Relaxed structures: Fm-3m K2O(111) on Fm-3m ThO2(111)

3 cells of K2O(111) on 4 of ThO2(111), with [11-2] along [10-1]; the film is strained by +1.9% and +1.9% in the plane and −1.8% along its normal. The learned potential PET-MAD placed the film on the substrate, for up to three pairs of terminations. DFT then relaxed up to 6 Å on each side of the interface, with the rest of the substrate held and the rest of the film rigid, and the same atoms of each slab alone.

The interface (30 K, 63 O and 24 Th atoms), relaxed in r2SCAN+rVV10:
117
Lattice="7.9049 0 0 -3.9524 6.8458 0 0 0 50.4" pbc="T T F"
O 3.948 0.001 6.952
O 7.9 0.001 6.952
O 1.972 3.424 6.952
O 5.924 3.424 6.952
Th 1.973 1.14 7.688
Th 5.926 1.14 7.688
Th -0.003 4.563 7.688
Th 3.95 4.563 7.688
O -0.001 2.284 8.529
O 3.951 2.284 8.529
O -1.977 5.707 8.529
O 1.975 5.707 8.529
O 1.976 1.141 10.039
O 5.929 1.141 10.039
O 0 4.563 10.039
O 3.953 4.563 10.039
Th -0.002 2.282 10.857
Th 3.95 2.282 10.857
Th -1.978 5.705 10.857
Th 1.974 5.705 10.857
O 0 0 11.674
O 3.952 0 11.674
O -1.976 3.423 11.674
O 1.976 3.423 11.674
O 0 2.282 13.287
O 3.952 2.282 13.287
O -1.976 5.705 13.287
O 1.976 5.705 13.287
Th 0 0 14.094
Th 3.952 0 14.094
Th -1.976 3.423 14.094
Th 1.976 3.423 14.094
O 1.976 1.141 14.901
O 5.929 1.141 14.901
O 0 4.564 14.901
O 3.952 4.564 14.901
O 0 0 16.514
O 3.952 0 16.514
O -1.976 3.423 16.514
O 1.976 3.423 16.514
Th 1.976 1.141 17.321
Th 5.929 1.141 17.321
Th 0 4.564 17.321
Th 3.952 4.564 17.321
O 0 2.282 18.128
O 3.952 2.282 18.128
O -1.976 5.705 18.128
O 1.976 5.705 18.128
O 1.976 1.141 19.745
O 5.929 1.141 19.746
O 0 4.564 19.746
O 3.952 4.564 19.746
Th 0.001 2.282 20.55
Th 3.953 2.281 20.551
Th -1.976 5.706 20.551
Th 1.976 5.705 20.554
O 0 0 21.377
O 3.953 0.001 21.378
O -1.976 3.423 21.374
O 1.976 3.423 21.377
O -0.005 2.274 22.922
O 3.949 2.291 22.924
O -1.964 5.705 22.923
O 1.976 5.704 22.928
Th -0.012 0.024 23.745
Th -1.976 3.423 23.739
Th 2.004 3.421 23.745
Th -0.015 6.824 23.753
O 1.977 1.14 24.497
O 5.88 1.145 24.502
O 0.021 4.519 24.504
O 3.982 4.606 24.497
K 4.768 1.265 27.231
K 0.62 3.58 27.233
K -3.224 5.693 27.225
O -0.594 5.793 28.142
O -0.605 1.237 28.155
O 3.369 3.52 28.165
K 2.038 1.241 28.902
K 2.049 5.792 29.009
K -1.921 3.509 29.078
K -0.566 1.221 30.831
K 3.332 3.497 30.837
K -0.597 5.831 30.823
O 2.04 1.232 31.696
O -1.911 3.516 31.718
O 2.039 5.798 31.707
K 4.675 1.234 32.589
K 0.723 3.516 32.589
K -3.229 5.798 32.589
K 2.04 1.234 34.397
K -1.912 3.516 34.397
K 2.04 5.798 34.397
O 4.678 1.233 35.288
O 0.726 3.515 35.288
O -3.227 5.797 35.288
K -0.595 1.234 36.179
K 3.358 3.516 36.179
K -0.595 5.798 36.179
K 4.675 1.234 37.987
K 0.723 3.516 37.987
K -3.23 5.798 37.987
O -0.591 1.231 38.861
O 3.362 3.513 38.861
O -0.591 5.795 38.861
K 2.039 1.23 39.739
K -1.914 3.512 39.739
K 2.039 5.794 39.739
K -0.59 1.231 41.553
K 3.362 3.513 41.553
K -0.59 5.795 41.553
O 2.042 1.225 42.429
O -1.91 3.507 42.429
O 2.042 5.788 42.429
K 4.679 1.227 43.443
K 0.727 3.509 43.443
K -3.225 5.791 43.443

The strained slab of Fm-3m K2O(111) alone (30 K and 15 O atoms), relaxed in r2SCAN+rVV10:
45
Lattice="7.9049 0 0 -3.9524 6.8458 0 0 0 30.24" pbc="T T F"
K 4.673 1.237 7.01
K 0.72 3.519 7.01
K -3.232 5.801 7.01
O -0.597 1.237 7.971
O 3.356 3.519 7.971
O -0.597 5.801 7.971
K 2.038 1.237 8.842
K -1.914 3.519 8.842
K 2.038 5.801 8.842
K -0.595 1.238 10.658
K 3.358 3.519 10.658
K -0.595 5.801 10.658
O 2.042 1.238 11.538
O -1.911 3.52 11.538
O 2.042 5.802 11.538
K 4.678 1.238 12.422
K 0.726 3.52 12.422
K -3.227 5.802 12.422
K 2.043 1.239 14.23
K -1.91 3.521 14.23
K 2.043 5.803 14.23
O 4.681 1.238 15.121
O 0.729 3.52 15.121
O -3.224 5.802 15.121
K -0.592 1.238 16.012
K 3.361 3.52 16.012
K -0.592 5.802 16.012
K 4.678 1.239 17.82
K 0.725 3.521 17.82
K -3.227 5.803 17.82
O -0.588 1.235 18.694
O 3.365 3.517 18.694
O -0.588 5.799 18.694
K 2.041 1.234 19.572
K -1.911 3.516 19.572
K 2.041 5.798 19.572
K -0.588 1.235 21.386
K 3.365 3.517 21.386
K -0.588 5.799 21.386
O 2.045 1.229 22.262
O -1.908 3.511 22.262
O 2.045 5.793 22.262
K 4.682 1.232 23.276
K 0.73 3.513 23.276
K -3.223 5.795 23.276
